Relaxed surfaces of BaAlLa5N2Si (P4/mmm)

Miller indices refer to the conventional cell with roughly a = 5.1 Å, c = 10.6 Å. A slab's termination, or an adsorbate's site, needn't be the most stable one. Unless it was free, the lattice is the bulk crystal's, which may come from another functional.

A (001) slab with AlBa beyond the crystal's formula (Al2Ba2La5N2Si), relaxed in r2SCAN:
12
Lattice="5.0705 0 0 0 5.0705 0 0 0 26.2843" pbc="T T F"
Ba 2.535 2.535 7.581
Al 0 0 8.454
La 2.535 0 10.558
La 0 2.535 10.558
N 2.535 2.535 10.699
Si 0 0 13.142
La 2.535 2.535 13.142
N 2.535 2.535 15.586
La 2.535 0 15.726
La 0 2.535 15.726
Al 0 0 17.83
Ba 2.535 2.535 18.703
